Relaxed structures from a DFT study of Ag on Cu's site at the top of the slip by 1/6[11-2] on (111) in Cu (Fm-3m)

They can include metastable forms and reference structures, such as a clean host or a free molecule. Learned potentials proposed many of the starting structures, and made any amorphous part.

A guest at one site (AgCu131), relaxed in r2SCAN with the slip held:
132
Lattice="7.5852 -4.3793 0 0 8.7586 0 -0.5942 -0.343 22.775" pbc="T T T"
Cu 6.32 -3.65 0.991
Cu 2.528 -1.459 0.99
Cu 5.058 -1.46 0.992
Cu 1.264 0.73 0.988
Cu 3.793 0.729 0.988
Cu 6.322 0.729 0.991
Cu 0.001 2.919 0.99
Cu 2.528 2.92 0.988
Cu 5.056 2.919 0.989
Cu 1.264 5.11 0.992
Cu 3.793 5.11 0.991
Cu -0.001 7.298 0.991
Cu 1.263 -0.73 3.05
Cu 3.794 -0.73 3.05
Cu -0.001 1.459 3.05
Cu 2.528 1.459 3.047
Cu 5.057 1.458 3.048
Cu 1.265 3.65 3.05
Cu 3.791 3.65 3.048
Cu 5.057 -2.919 3.057
Cu 6.325 -0.732 3.053
Cu 6.317 3.647 3.051
Cu 0.001 5.839 3.057
Cu 2.529 5.844 3.053
Cu 3.794 -2.183 5.12
Cu 6.325 -2.192 5.12
Cu -0.01 -0.006 5.104
Cu 2.528 -0.001 5.106
Cu 5.066 -0.005 5.105
Cu 1.263 2.19 5.106
Cu 3.792 2.19 5.104
Cu 6.317 2.185 5.115
Cu 0.006 4.377 5.12
Cu 2.528 4.39 5.105
Cu 5.051 4.378 5.115
Cu 1.264 6.574 5.12
Cu 1.237 0.714 7.139
Cu 3.819 0.715 7.142
Cu 2.529 2.95 7.142
Cu 6.308 -3.656 7.175
Cu 5.066 -1.462 7.183
Cu 2.529 -1.449 7.191
Cu 6.332 0.721 7.177
Cu 0.01 2.915 7.191
Cu 5.049 2.915 7.179
Cu 1.267 5.118 7.183
Cu 3.791 5.123 7.177
Cu -0.012 7.291 7.175
Cu 5.123 1.465 9.247
Cu 6.317 3.647 9.249
Cu 3.83 3.704 9.247
Cu 5.053 -2.912 9.255
Cu 1.22 -0.783 9.25
Cu 3.82 -0.768 9.272
Cu 6.324 -0.73 9.258
Cu -0.068 1.448 9.25
Ag 2.527 1.459 9.287
Cu 1.245 3.692 9.272
Cu 0.004 5.832 9.255
Cu 2.53 5.842 9.258
Cu 4.47 -1.816 11.399
Cu 6.993 -1.799 11.387
Cu 0.675 0.39 11.381
Cu 5.725 0.386 11.387
Cu 4.456 2.573 11.379
Cu 6.99 2.58 11.375
Cu 0.662 4.779 11.399
Cu 3.197 4.765 11.387
Cu 5.729 4.764 11.375
Cu 1.939 6.955 11.387
Cu 3.218 0.352 11.473
Cu 1.913 2.611 11.473
Cu 6.991 -3.261 13.448
Cu 5.73 3.308 13.447
Cu 0.672 7.685 13.448
Cu 3.199 -1.09 13.479
Cu 5.724 -1.07 13.456
Cu 1.929 1.114 13.478
Cu 4.469 1.123 13.471
Cu 6.988 1.124 13.455
Cu 0.656 3.316 13.479
Cu 3.206 3.309 13.471
Cu 1.935 5.492 13.456
Cu 4.467 5.49 13.455
Cu 5.727 -2.532 15.516
Cu 1.933 -0.346 15.525
Cu 4.462 -0.343 15.526
Cu 6.986 -0.338 15.524
Cu 0.666 1.847 15.525
Cu 3.198 1.846 15.528
Cu 5.728 1.851 15.522
Cu 1.934 4.036 15.526
Cu 4.467 4.035 15.522
Cu 6.993 4.037 15.513
Cu 0.671 6.226 15.516
Cu 3.2 6.219 15.524
Cu 4.463 -1.804 17.582
Cu 6.989 -1.802 17.582
Cu 0.669 0.386 17.582
Cu 3.198 0.386 17.585
Cu 5.726 0.389 17.584
Cu 1.933 2.576 17.585
Cu 4.463 2.577 17.584
Cu 6.992 2.577 17.58
Cu 0.669 4.767 17.582
Cu 3.2 4.764 17.584
Cu 5.728 4.767 17.58
Cu 1.934 6.954 17.582
Cu 6.991 -3.262 19.643
Cu 3.199 -1.074 19.644
Cu 5.727 -1.073 19.644
Cu 1.934 1.116 19.644
Cu 4.462 1.117 19.645
Cu 6.991 1.117 19.643
Cu 0.67 3.307 19.644
Cu 3.198 3.306 19.645
Cu 5.727 3.307 19.643
Cu 1.934 5.496 19.644
Cu 4.463 5.496 19.643
Cu 0.67 7.685 19.643
Cu 5.727 -2.533 21.704
Cu 1.934 -0.343 21.704
Cu 4.463 -0.343 21.705
Cu 6.991 -0.343 21.705
Cu 0.67 1.847 21.704
Cu 3.198 1.847 21.704
Cu 5.727 1.846 21.704
Cu 1.934 4.037 21.705
Cu 4.463 4.036 21.704
Cu 6.991 4.036 21.704
Cu 0.67 6.226 21.704
Cu 3.199 6.226 21.705

A guest at one site (AgCu131), relaxed in r2SCAN with the slip held:
132
Lattice="7.5852 -4.3793 0 0 8.7586 0 -0.5942 -0.343 22.775" pbc="T T T"
Cu 6.32 -3.651 0.983
Cu 2.53 -1.46 0.983
Cu 5.061 -1.462 0.987
Cu 1.264 0.73 0.98
Cu 3.793 0.728 0.983
Cu 6.321 0.73 0.992
Cu 0.001 2.921 0.983
Cu 2.528 2.921 0.983
Cu 5.052 2.917 0.986
Cu 1.264 5.114 0.987
Cu 3.793 5.109 0.992
Cu -0.002 7.299 0.983
Cu 1.264 -0.731 3.038
Cu 3.804 -0.736 3.038
Cu -0.001 1.46 3.038
Cu 2.529 1.46 3.038
Cu 6.31 3.643 3.038
Cu 1.264 3.662 3.038
Cu 5.061 -2.924 3.054
Cu 6.327 -0.732 3.054
Cu 5.052 1.456 3.053
Cu 3.787 3.648 3.053
Cu -0.001 5.845 3.054
Cu 2.53 5.845 3.054
Cu 3.804 -2.195 5.116
Cu 6.329 -2.194 5.123
Cu -0.03 -0.017 5.068
Cu 2.558 -0.018 5.069
Cu 5.067 -0.007 5.116
Cu 1.264 2.224 5.069
Cu 3.784 2.185 5.122
Cu 6.31 2.184 5.115
Cu 0.002 4.392 5.116
Cu 2.527 4.392 5.116
Cu 5.046 4.372 5.115
Cu 1.265 6.578 5.123
Cu 6.265 -3.649 7.19
Cu 2.556 -1.508 7.194
Cu 5.057 -1.459 7.192
Ag 1.265 0.73 7.195
Cu 3.848 0.73 7.192
Cu 6.321 0.728 7.191
Cu 5.056 2.919 7.189
Cu -0.028 2.967 7.194
Cu 2.556 2.968 7.192
Cu 1.265 5.109 7.192
Cu 3.791 5.11 7.191
Cu -0.028 7.25 7.19
Cu 5.043 -2.913 9.266
Cu 1.26 -0.764 9.322
Cu 3.785 -0.724 9.265
Cu 6.311 -0.728 9.274
Cu -0.032 1.473 9.322
Cu 2.566 1.481 9.32
Cu 5.071 1.466 9.267
Cu 1.265 3.64 9.265
Cu 3.806 3.659 9.267
Cu 6.327 3.653 9.256
Cu -0.001 5.824 9.266
Cu 2.525 5.829 9.274
Cu 4.462 -1.802 11.389
Cu 6.984 -1.79 11.411
Cu 0.673 0.389 11.409
Cu 3.198 0.377 11.406
Cu 5.724 0.392 11.392
Cu 1.926 2.581 11.406
Cu 4.459 2.574 11.386
Cu 6.995 2.579 11.381
Cu 0.671 4.765 11.389
Cu 3.202 4.762 11.392
Cu 5.731 4.768 11.381
Cu 1.941 6.943 11.411
Cu 5.728 3.307 13.448
Cu 6.989 -3.262 13.459
Cu 3.199 -1.075 13.463
Cu 5.722 -1.069 13.46
Cu 1.935 1.117 13.464
Cu 4.463 1.119 13.458
Cu 6.991 1.118 13.451
Cu 0.669 3.308 13.463
Cu 3.201 3.306 13.458
Cu 1.935 5.49 13.46
Cu 4.464 5.496 13.451
Cu 0.67 7.683 13.459
Cu 5.726 -2.532 15.517
Cu 1.934 -0.344 15.52
Cu 4.462 -0.341 15.52
Cu 6.99 -0.342 15.518
Cu 0.669 1.847 15.52
Cu 3.199 1.847 15.519
Cu 5.728 1.848 15.515
Cu 1.935 4.035 15.52
Cu 4.464 4.037 15.515
Cu 6.99 4.036 15.516
Cu 0.67 6.224 15.517
Cu 3.199 6.224 15.518
Cu 4.462 -1.803 17.578
Cu 6.991 -1.802 17.578
Cu 0.669 0.386 17.579
Cu 3.198 0.387 17.579
Cu 5.727 0.388 17.578
Cu 1.934 2.576 17.579
Cu 4.463 2.577 17.577
Cu 6.991 2.576 17.577
Cu 0.67 4.766 17.578
Cu 3.199 4.766 17.578
Cu 5.727 4.766 17.577
Cu 1.934 6.955 17.578
Cu 6.991 -3.263 19.638
Cu 3.199 -1.073 19.639
Cu 5.727 -1.073 19.639
Cu 1.934 1.117 19.638
Cu 4.463 1.117 19.639
Cu 6.991 1.117 19.639
Cu 0.67 3.307 19.639
Cu 3.198 3.306 19.639
Cu 5.726 3.306 19.639
Cu 1.934 5.496 19.639
Cu 4.463 5.496 19.639
Cu 0.67 7.685 19.638
Cu 5.728 -2.533 21.699
Cu 1.935 -0.343 21.698
Cu 4.464 -0.344 21.701
Cu 6.991 -0.342 21.701
Cu 0.67 1.847 21.698
Cu 3.198 1.846 21.699
Cu 5.726 1.846 21.701
Cu 1.934 4.038 21.701
Cu 4.461 4.036 21.701
Cu 6.991 4.036 21.697
Cu 0.67 6.227 21.699
Cu 3.2 6.225 21.701

A guest at one site (AgCu131), relaxed in r2SCAN with the slip held:
132
Lattice="7.5852 -4.3793 0 0 8.7586 0 -0.5942 -0.343 22.775" pbc="T T T"
Cu 6.32 -3.649 0.972
Cu 2.54 -1.466 0.973
Cu 5.063 -1.462 0.988
Cu 1.265 0.731 0.972
Cu 3.788 0.726 0.988
Cu 6.32 0.736 0.988
Cu 0 2.932 0.973
Cu 2.523 2.918 0.988
Cu 5.045 2.913 0.973
Cu 1.266 5.115 0.988
Cu 3.797 5.105 0.988
Cu 0 7.297 0.972
Cu 1.294 -0.747 3.003
Cu 0 1.495 3.003
Cu 6.291 3.632 3.003
Cu 5.065 -2.924 3.058
Cu 3.803 -0.737 3.051
Cu 6.322 -0.717 3.051
Cu 2.521 1.455 3.058
Cu 5.045 1.454 3.051
Cu 3.782 3.642 3.051
Cu 1.263 3.662 3.051
Cu 0 5.848 3.058
Cu 2.54 5.834 3.051
Cu 3.793 -2.189 5.127
Cu 6.293 -2.141 5.128
Ag 0 0 5.128
Cu 2.584 0 5.128
Cu 5.057 0 5.127
Cu 6.293 2.141 5.127
Cu 1.292 2.238 5.128
Cu 3.793 2.19 5.127
Cu 0 4.379 5.127
Cu 2.528 4.379 5.127
Cu 5.001 4.38 5.127
Cu 1.292 6.521 5.128
Cu 2.521 -1.455 7.197
Cu 5.045 -1.455 7.204
Cu 3.803 0.737 7.203
Cu 6.322 0.717 7.203
Cu 0 2.91 7.197
Cu 2.54 2.925 7.203
Cu 5.065 2.924 7.196
Cu 1.263 5.097 7.204
Cu 3.782 5.117 7.203
Cu 6.291 -3.632 7.251
Cu 1.295 0.748 7.251
Cu 0 7.264 7.251
Cu 5.045 -2.915 9.283
Cu 1.266 -0.73 9.284
Cu 3.789 -0.726 9.268
Cu 6.319 -0.737 9.267
Cu 0.001 1.461 9.284
Cu 2.542 1.468 9.282
Cu 5.063 1.461 9.265
Cu 1.265 3.644 9.268
Cu 6.319 3.648 9.283
Cu 3.797 3.654 9.265
Cu -0.002 5.826 9.283
Cu 2.521 5.841 9.267
Cu 4.46 -1.799 11.393
Cu 6.989 -1.801 11.393
Cu 0.67 0.387 11.397
Cu 3.198 0.386 11.393
Cu 5.728 0.387 11.385
Cu 1.933 2.577 11.393
Cu 4.463 2.577 11.385
Cu 6.993 2.575 11.395
Cu 0.672 4.762 11.393
Cu 3.199 4.767 11.385
Cu 5.727 4.768 11.395
Cu 1.935 6.953 11.393
Cu 6.991 -3.262 13.455
Cu 3.198 -1.072 13.455
Cu 5.726 -1.072 13.453
Cu 1.935 1.117 13.455
Cu 4.463 1.117 13.451
Cu 6.991 1.115 13.452
Cu 0.67 3.305 13.455
Cu 3.199 3.307 13.451
Cu 5.726 3.306 13.452
Cu 1.935 5.495 13.453
Cu 4.461 5.497 13.452
Cu 0.67 7.685 13.455
Cu 5.726 -2.532 15.513
Cu 1.934 -0.343 15.514
Cu 4.463 -0.343 15.513
Cu 6.991 -0.343 15.513
Cu 0.67 1.847 15.514
Cu 3.199 1.847 15.512
Cu 5.727 1.846 15.512
Cu 1.935 4.036 15.513
Cu 4.463 4.036 15.512
Cu 6.991 4.036 15.513
Cu 0.67 6.225 15.513
Cu 3.198 6.226 15.513
Cu 4.463 -1.803 17.574
Cu 6.991 -1.802 17.574
Cu 0.67 0.387 17.573
Cu 3.199 0.387 17.574
Cu 5.727 0.387 17.574
Cu 1.934 2.577 17.574
Cu 4.462 2.576 17.574
Cu 6.991 2.576 17.573
Cu 0.67 4.766 17.574
Cu 3.198 4.766 17.574
Cu 5.727 4.766 17.573
Cu 1.935 6.956 17.574
Cu 6.991 -3.262 19.632
Cu 3.2 -1.074 19.635
Cu 5.727 -1.072 19.635
Cu 1.933 1.116 19.633
Cu 4.462 1.116 19.635
Cu 6.991 1.118 19.633
Cu 0.67 3.308 19.635
Cu 3.197 3.306 19.635
Cu 5.726 3.306 19.632
Cu 1.935 5.495 19.635
Cu 4.463 5.495 19.633
Cu 0.67 7.685 19.632
Cu 5.728 -2.531 21.693
Cu 1.935 -0.344 21.693
Cu 4.463 -0.343 21.701
Cu 6.991 -0.338 21.696
Cu 0.669 1.848 21.693
Cu 3.194 1.844 21.696
Cu 5.725 1.847 21.693
Cu 1.934 4.036 21.701
Cu 4.462 4.035 21.693
Cu 6.991 4.036 21.69
Cu 0.672 6.226 21.693
Cu 3.203 6.223 21.696

A guest at one site (AgCu131), relaxed in r2SCAN with the slip held:
132
Lattice="7.5852 -4.3793 0 0 8.7586 0 -0.5942 -0.343 22.775" pbc="T T T"
Cu 5.057 -1.46 0.997
Cu 7.557 -1.411 0.997
Ag 1.264 0.73 0.997
Cu 3.848 0.73 0.997
Cu 6.321 0.73 0.997
Cu 5.057 2.92 0.997
Cu 7.557 2.871 0.997
Cu 2.556 2.968 0.997
Cu 1.264 5.109 0.997
Cu 3.793 5.109 0.997
Cu 6.265 5.109 0.997
Cu 2.556 7.25 0.997
Cu 5.046 -2.912 3.074
Cu 1.264 -0.765 3.121
Cu 3.785 -0.726 3.067
Cu 6.31 -0.725 3.074
Cu -0.03 1.477 3.121
Cu 2.559 1.477 3.121
Cu 5.067 1.467 3.074
Cu 1.264 3.641 3.067
Cu 3.804 3.655 3.074
Cu 6.329 3.654 3.067
Cu 0.001 5.827 3.074
Cu 2.527 5.826 3.074
Cu 3.787 -2.188 5.136
Cu 5.052 0.004 5.136
Cu 6.327 2.191 5.136
Cu -0.001 4.373 5.136
Cu 2.53 4.373 5.136
Cu 5.061 4.383 5.136
Cu 6.31 -2.183 5.151
Cu -0.001 -0.001 5.152
Cu 2.53 -0.001 5.152
Cu 1.264 2.191 5.152
Cu 3.804 2.196 5.151
Cu 1.264 6.556 5.151
Cu 6.32 -3.648 7.206
Cu 2.528 -1.461 7.206
Cu 5.052 -1.457 7.202
Cu 1.264 0.73 7.209
Cu 3.793 0.731 7.206
Cu 6.321 0.73 7.198
Cu -0.002 2.919 7.206
Cu 2.53 2.92 7.206
Cu 5.061 2.922 7.203
Cu 1.264 5.104 7.202
Cu 3.792 5.109 7.198
Cu 0.001 7.297 7.206
Cu 5.055 -2.919 9.264
Cu 1.264 -0.73 9.267
Cu 3.792 -0.729 9.266
Cu 6.32 -0.729 9.264
Cu 0 1.46 9.267
Cu 2.529 1.46 9.267
Cu 5.058 1.46 9.264
Cu 1.264 3.649 9.266
Cu 6.322 3.65 9.266
Cu 3.794 3.65 9.264
Cu 0 5.838 9.264
Cu 2.528 5.838 9.264
Cu 4.463 -1.803 11.382
Cu 6.991 -1.802 11.382
Cu 0.67 0.387 11.383
Cu 3.199 0.387 11.383
Cu 5.727 0.387 11.382
Cu 1.934 2.577 11.383
Cu 4.463 2.576 11.381
Cu 6.991 2.576 11.382
Cu 0.67 4.766 11.382
Cu 3.198 4.766 11.382
Cu 5.727 4.766 11.382
Cu 1.935 6.955 11.382
Cu 6.991 -3.262 13.443
Cu 3.199 -1.073 13.444
Cu 5.727 -1.073 13.444
Cu 1.934 1.117 13.443
Cu 4.463 1.117 13.444
Cu 6.991 1.117 13.444
Cu 0.67 3.307 13.444
Cu 3.198 3.307 13.444
Cu 5.726 3.306 13.444
Cu 1.934 5.496 13.444
Cu 4.463 5.496 13.444
Cu 0.67 7.686 13.443
Cu 5.728 -2.533 15.503
Cu 1.935 -0.343 15.502
Cu 4.464 -0.344 15.505
Cu 6.991 -0.342 15.505
Cu 0.67 1.847 15.502
Cu 3.198 1.846 15.503
Cu 5.726 1.846 15.505
Cu 1.934 4.038 15.505
Cu 4.461 4.036 15.505
Cu 6.991 4.036 15.502
Cu 0.67 6.227 15.503
Cu 3.199 6.225 15.505
Cu 4.467 -1.805 17.565
Cu 6.992 -1.802 17.562
Cu 0.67 0.387 17.559
Cu 3.199 0.385 17.562
Cu 5.727 0.387 17.57
Cu 1.933 2.578 17.562
Cu 4.458 2.574 17.565
Cu 6.989 2.576 17.562
Cu 0.67 4.771 17.565
Cu 3.198 4.766 17.57
Cu 5.726 4.765 17.562
Cu 1.936 6.956 17.562
Cu 6.99 -3.262 19.616
Cu 3.21 -1.079 19.617
Cu 5.733 -1.075 19.632
Cu 1.935 1.117 19.616
Cu 4.458 1.113 19.632
Cu 6.99 1.123 19.633
Cu 0.67 3.319 19.617
Cu 3.193 3.305 19.632
Cu 5.716 3.3 19.617
Cu 1.936 5.502 19.632
Cu 4.467 5.492 19.633
Cu 0.67 7.684 19.616
Cu 1.964 -0.361 21.648
Cu 0.67 1.881 21.648
Cu 6.961 4.019 21.648
Cu 5.734 -2.537 21.702
Cu 4.473 -0.35 21.695
Cu 6.992 -0.33 21.695
Cu 3.191 1.842 21.702
Cu 5.715 1.841 21.695
Cu 1.933 4.049 21.695
Cu 4.452 4.029 21.695
Cu 0.67 6.235 21.702
Cu 3.21 6.221 21.695

A guest at one site (AgCu131), relaxed in r2SCAN with the slip held:
132
Lattice="7.5852 -4.3793 0 0 8.7586 0 -0.5942 -0.343 22.775" pbc="T T T"
Cu 6.332 -3.644 1.009
Cu 2.529 -1.472 1.009
Cu 5.056 -1.472 1.009
Cu 1.272 0.734 1.002
Cu 6.313 0.734 1.002
Cu -0.01 2.927 1.009
Cu 1.253 5.115 1.009
Cu 3.792 5.1 1.002
Cu 0.01 7.306 1.009
Cu 3.793 0.695 1.056
Cu 2.498 2.937 1.056
Cu 5.087 2.937 1.056
Cu 5.058 -2.925 3.071
Cu 1.27 -0.728 3.071
Cu 3.793 -0.743 3.086
Cu 6.315 -0.728 3.071
Cu 0.004 1.464 3.071
Cu 2.527 1.459 3.087
Cu 5.058 1.459 3.087
Cu 1.253 3.656 3.086
Cu 3.793 3.651 3.087
Cu 6.332 3.656 3.086
Cu -0.004 5.843 3.071
Cu 2.527 5.833 3.071
Cu 3.793 -2.195 5.138
Cu 6.321 -2.19 5.133
Cu 0.004 0.003 5.138
Cu 2.529 -0.001 5.141
Cu 5.056 -0.001 5.141
Cu 1.263 2.191 5.141
Cu 3.793 2.19 5.144
Cu 6.322 2.191 5.141
Cu -0.004 4.382 5.138
Cu 2.527 4.379 5.141
Cu 5.058 4.379 5.141
Cu 1.264 6.569 5.133
Cu 6.322 -3.649 7.198
Cu 2.528 -1.461 7.198
Cu 5.057 -1.461 7.198
Cu 1.265 0.73 7.2
Cu 3.793 0.729 7.201
Cu 6.32 0.73 7.2
Cu -0.001 2.92 7.198
Cu 2.528 2.92 7.201
Cu 5.057 2.92 7.201
Cu 1.263 5.11 7.198
Cu 3.793 5.108 7.2
Cu 0.001 7.299 7.198
Cu 5.057 -2.92 9.261
Cu 1.264 -0.73 9.261
Cu 3.793 -0.731 9.26
Cu 6.321 -0.73 9.261
Cu 0 1.46 9.261
Cu 2.528 1.46 9.261
Cu 5.057 1.46 9.262
Cu 1.264 3.65 9.26
Cu 3.792 3.65 9.262
Cu 6.322 3.65 9.26
Cu 0 5.839 9.261
Cu 2.528 5.839 9.261
Cu 4.463 -1.803 11.378
Cu 6.991 -1.803 11.378
Cu 0.669 0.387 11.378
Cu 3.199 0.387 11.377
Cu 5.727 0.387 11.378
Cu 1.934 2.577 11.377
Cu 4.463 2.577 11.377
Cu 6.991 2.576 11.377
Cu 0.67 4.766 11.378
Cu 3.198 4.767 11.378
Cu 5.727 4.766 11.377
Cu 1.934 6.956 11.378
Cu 6.99 -3.263 13.44
Cu 3.198 -1.072 13.438
Cu 5.728 -1.074 13.44
Cu 1.934 1.116 13.437
Cu 4.463 1.117 13.437
Cu 6.992 1.116 13.44
Cu 0.671 3.306 13.438
Cu 3.198 3.307 13.437
Cu 5.726 3.306 13.438
Cu 1.934 5.497 13.44
Cu 4.463 5.497 13.44
Cu 0.669 7.685 13.44
Cu 5.727 -2.533 15.505
Cu 1.932 -0.343 15.497
Cu 4.464 -0.343 15.497
Cu 6.995 -0.346 15.5
Cu 0.669 1.845 15.497
Cu 3.198 1.847 15.494
Cu 5.728 1.845 15.497
Cu 1.935 4.038 15.497
Cu 4.462 4.038 15.497
Cu 6.987 4.034 15.5
Cu 0.67 6.226 15.505
Cu 3.198 6.231 15.5
Cu 4.464 -1.797 17.567
Cu 6.995 -1.807 17.567
Cu 0.659 0.38 17.552
Cu 3.198 0.385 17.551
Cu 5.738 0.38 17.552
Cu 1.933 2.577 17.551
Cu 4.464 2.577 17.551
Cu 6.987 2.572 17.567
Cu 0.676 4.764 17.567
Cu 3.198 4.779 17.552
Cu 5.721 4.764 17.567
Cu 1.933 6.962 17.567
Cu 6.981 -3.27 19.63
Cu 3.198 -1.064 19.636
Cu 5.738 -1.078 19.629
Cu 1.904 1.099 19.582
Cu 4.493 1.099 19.582
Cu 7.001 1.11 19.629
Cu 0.678 3.302 19.636
Cu 3.198 3.341 19.582
Cu 5.719 3.302 19.636
Cu 1.935 5.509 19.629
Cu 4.462 5.509 19.629
Cu 0.659 7.68 19.63
Cu 5.727 -2.533 21.707
Cu 1.906 -0.391 21.706
Cu 4.491 -0.391 21.707
Cu 6.991 -0.343 21.707
Cu 0.614 1.847 21.706
Ag 3.198 1.847 21.707
Cu 5.782 1.847 21.707
Cu 6.991 4.036 21.707
Cu 1.906 4.085 21.707
Cu 4.49 4.085 21.707
Cu 0.67 6.226 21.707
Cu 3.198 6.226 21.707
